Relaxed structures from a DFT study of SiH2Cl2 adsorbed on bare NiAl(110)

They can include metastable forms and reference structures, such as a clean host or a free molecule. Learned potentials proposed many of the starting structures, and made any amorphous part.

A slab (Al32Cl2H2Ni32Si), relaxed in r2SCAN+rVV10 with the first 32 atoms held:
69
Lattice="11.4299 0 0 -5.7149 8.0822 0 0 0 27" pbc="T T F"
Al 1.429 0 5
Al 4.286 0 5
Al 7.144 0 5
Al 10.001 0 5
Ni 0 2.021 5
Ni 2.857 2.021 5
Ni 5.715 2.021 5
Ni 8.572 2.021 5
Al -1.429 4.041 5
Al 1.429 4.041 5
Al 4.286 4.041 5
Al 7.144 4.041 5
Ni -2.857 6.062 5
Ni 0 6.062 5
Ni 2.857 6.062 5
Ni 5.715 6.062 5
Ni 0 0 7.021
Ni 2.857 0 7.021
Ni 5.715 0 7.021
Ni 8.572 0 7.021
Al -1.429 2.021 7.021
Al 1.429 2.021 7.021
Al 4.286 2.021 7.021
Al 7.144 2.021 7.021
Ni -2.857 4.041 7.021
Ni 0 4.041 7.021
Ni 2.857 4.041 7.021
Ni 5.715 4.041 7.021
Al -4.286 6.062 7.021
Al -1.429 6.062 7.021
Al 1.429 6.062 7.021
Al 4.286 6.062 7.021
Al 1.428 0 9.041
Al 4.287 -0.001 9.042
Al 7.143 0 9.041
Al 10.001 0.001 9.042
Ni 0 2.021 9.014
Ni 2.858 2.02 9.014
Ni 5.715 2.02 9.013
Ni 8.572 2.021 9.013
Al -1.429 4.041 9.043
Al 1.428 4.041 9.042
Al 4.288 4.041 9.042
Al 7.143 4.041 9.043
Ni -2.857 6.062 9.013
Ni 0 6.061 9.014
Ni 2.858 6.062 9.015
Ni 5.715 6.062 9.012
Ni 0 0 10.947
Ni 2.857 0.001 10.944
Ni 5.715 0 10.947
Ni -2.858 4.041 10.947
Ni 0.001 4.041 10.948
Ni 2.86 4.041 10.944
Ni 2.857 8.081 10.945
Ni 5.713 4.041 10.952
Al 1.428 2.021 11.141
Al 4.287 2.019 11.145
Al 7.145 2.018 11.136
Al 10 2.02 11.142
Al -4.285 6.064 11.136
Al -1.429 6.062 11.143
Al 1.427 6.061 11.141
Al 4.286 6.063 11.143
H 6.048 4.058 13.924
Cl 3.932 2.257 14.668
Cl 3.76 5.609 14.722
Si 4.987 3.988 14.946
H 5.499 3.991 16.327

A slab (Al32Cl2H2Ni32Si), relaxed in r2SCAN+rVV10 with the first 32 atoms held:
69
Lattice="11.4299 0 0 -5.7149 8.0822 0 0 0 27" pbc="T T F"
Al 1.429 0 5
Al 4.286 0 5
Al 7.144 0 5
Al 10.001 0 5
Ni 0 2.021 5
Ni 2.857 2.021 5
Ni 5.715 2.021 5
Ni 8.572 2.021 5
Al -1.429 4.041 5
Al 1.429 4.041 5
Al 4.286 4.041 5
Al 7.144 4.041 5
Ni -2.857 6.062 5
Ni 0 6.062 5
Ni 2.857 6.062 5
Ni 5.715 6.062 5
Ni 0 0 7.021
Ni 2.857 0 7.021
Ni 5.715 0 7.021
Ni 8.572 0 7.021
Al -1.429 2.021 7.021
Al 1.429 2.021 7.021
Al 4.286 2.021 7.021
Al 7.144 2.021 7.021
Ni -2.857 4.041 7.021
Ni 0 4.041 7.021
Ni 2.857 4.041 7.021
Ni 5.715 4.041 7.021
Al -4.286 6.062 7.021
Al -1.429 6.062 7.021
Al 1.429 6.062 7.021
Al 4.286 6.062 7.021
Al 4.272 0.003 9.01
Ni -0.013 2.011 9.013
Ni 2.839 2.045 9.036
Ni 8.593 2.012 9.017
Al -1.429 4.041 8.999
Al 1.42 4.036 9.026
Al 7.147 4.03 9.048
Ni 5.721 6.034 9.046
Ni -2.851 6.065 8.998
Ni 0.005 6.051 9.036
Al -4.292 8.072 9.029
Al 1.438 8.072 9.028
Al 4.296 8.057 9.022
Ni 5.724 2.013 9.084
Al 4.291 4.031 9.067
Ni 2.837 6.029 9.061
Ni 2.863 0.005 10.934
Ni -2.79 4.035 10.905
Ni -0.045 4.034 10.902
Ni -0.028 8.066 10.883
Ni 2.882 8.066 10.921
Ni 5.715 8.071 10.946
Ni 2.785 4.029 11.027
Ni 5.755 4.072 10.992
Al 1.408 1.99 11.119
Al 4.256 2.002 11.13
Al 7.195 1.966 11.149
Al -4.253 6.08 11.12
Al -1.448 6.069 11.133
Al 4.285 6.061 11.112
Al 10.007 2 11.167
Al 1.411 6.095 11.247
Cl 5.922 2.78 12.992
Si 2.466 4.079 13.213
Cl 1.341 5.892 13.75
H 1.619 3.069 13.911
H 3.643 4.268 14.102

A slab (Al32Cl2H2Ni32Si), relaxed in rev-vdW-DF2 with the first 32 atoms held:
69
Lattice="11.5225 0 0 -5.7612 8.1476 0 0 0 27.2187" pbc="T T F"
Al 1.441 0 5.04
Al 4.321 0 5.04
Al 7.202 0 5.04
Al 10.082 0 5.04
Ni 0 2.037 5.04
Ni 2.88 2.037 5.04
Ni 5.761 2.037 5.04
Ni 8.641 2.037 5.04
Al -1.441 4.074 5.04
Al 1.441 4.074 5.04
Al 4.321 4.074 5.04
Al 7.202 4.074 5.04
Ni -2.88 6.111 5.04
Ni 0 6.111 5.04
Ni 2.88 6.111 5.04
Ni 5.761 6.111 5.04
Ni 0 0 7.078
Ni 2.88 0 7.078
Ni 5.761 0 7.078
Ni 8.641 0 7.078
Al -1.441 2.037 7.078
Al 1.441 2.037 7.078
Al 4.321 2.037 7.078
Al 7.202 2.037 7.078
Ni -2.88 4.074 7.078
Ni 0 4.074 7.078
Ni 2.88 4.074 7.078
Ni 5.761 4.074 7.078
Al -4.321 6.111 7.078
Al -1.441 6.111 7.078
Al 1.441 6.111 7.078
Al 4.321 6.111 7.078
Al 1.44 0 9.082
Al 7.202 0 9.084
Al 10.082 0.008 9.098
Ni 0.001 2.044 9.08
Ni 8.64 2.042 9.082
Ni 2.881 2.06 9.112
Ni 5.761 2.061 9.125
Al -1.44 4.074 9.101
Ni -2.882 6.104 9.08
Ni 0.002 6.106 9.082
Ni 2.881 6.087 9.125
Ni 5.761 6.088 9.112
Al -1.44 8.14 9.098
Al 1.459 4.075 9.152
Al 4.321 4.074 9.154
Al 7.183 4.073 9.152
Ni 0.029 0.019 11.017
Ni 8.621 0.016 11.014
Ni -2.845 4.076 11.03
Ni -0.037 4.072 11.03
Ni -2.909 8.129 11.017
Ni 0.02 8.133 11.014
Al 4.316 1.915 11.167
Al 1.423 2.022 11.215
Al 7.225 2.011 11.223
Al -4.303 6.126 11.215
Al 1.416 6.138 11.222
Al 4.326 6.234 11.167
Al 10.079 2.025 11.257
Ni 2.91 4.091 11.288
Ni 5.733 4.057 11.288
Al -1.437 6.123 11.257
H 6.069 4.014 12.805
H 2.572 4.134 12.805
Si 4.32 4.074 13.07
Cl 4.273 2.424 14.361
Cl 4.369 5.724 14.361

A slab (Al32Cl2H2Ni32Si), relaxed in vdW-DF2 with the first 32 atoms held:
69
Lattice="11.7522 0 0 -5.8761 8.3101 0 0 0 27.7614" pbc="T T F"
Al 1.469 0 5.141
Al 4.407 0 5.141
Al 7.346 0 5.141
Al 10.283 0 5.141
Ni 0 2.078 5.141
Ni 2.938 2.078 5.141
Ni 5.876 2.078 5.141
Ni 8.814 2.078 5.141
Al -1.469 4.155 5.141
Al 1.469 4.155 5.141
Al 4.407 4.155 5.141
Al 7.346 4.155 5.141
Ni -2.938 6.233 5.141
Ni 0 6.233 5.141
Ni 2.938 6.233 5.141
Ni 5.876 6.233 5.141
Ni 0 0 7.219
Ni 2.938 0 7.219
Ni 5.876 0 7.219
Ni 8.814 0 7.219
Al -1.469 2.078 7.219
Al 1.469 2.078 7.219
Al 4.407 2.078 7.219
Al 7.346 2.078 7.219
Ni -2.938 4.155 7.219
Ni 0 4.155 7.219
Ni 2.938 4.155 7.219
Ni 5.876 4.155 7.219
Al -4.407 6.233 7.219
Al -1.469 6.233 7.219
Al 1.469 6.233 7.219
Al 4.407 6.233 7.219
Ni 0.009 2.092 9.248
Ni 8.803 2.09 9.248
Ni -2.947 6.219 9.248
Ni 0.01 6.221 9.248
Al 1.469 0 9.273
Al 7.345 0 9.275
Al 10.282 0.019 9.286
Ni 2.944 2.099 9.267
Ni 5.871 2.1 9.282
Al -1.469 4.155 9.297
Ni 2.943 6.211 9.282
Ni 5.87 6.212 9.267
Al -1.468 8.292 9.286
Al 1.505 4.157 9.368
Al 4.407 4.155 9.387
Al 7.309 4.154 9.367
Ni 0.025 0.022 11.25
Ni 8.796 0.018 11.247
Ni -2.963 8.289 11.25
Ni 0.018 8.293 11.247
Ni -2.911 4.158 11.27
Ni -0.028 4.153 11.27
Al 4.402 1.954 11.366
Al 1.452 2.062 11.445
Al -4.391 6.249 11.445
Al 4.412 6.357 11.366
Al 7.369 2.051 11.451
Al 10.278 2.07 11.491
Al -1.464 6.24 11.491
Al 1.445 6.259 11.451
Ni 5.825 4.139 11.605
Ni 2.99 4.171 11.605
H 6.062 4.104 13.192
H 2.751 4.207 13.192
Si 4.407 4.155 13.49
Cl 4.361 2.477 14.78
Cl 4.453 5.834 14.78
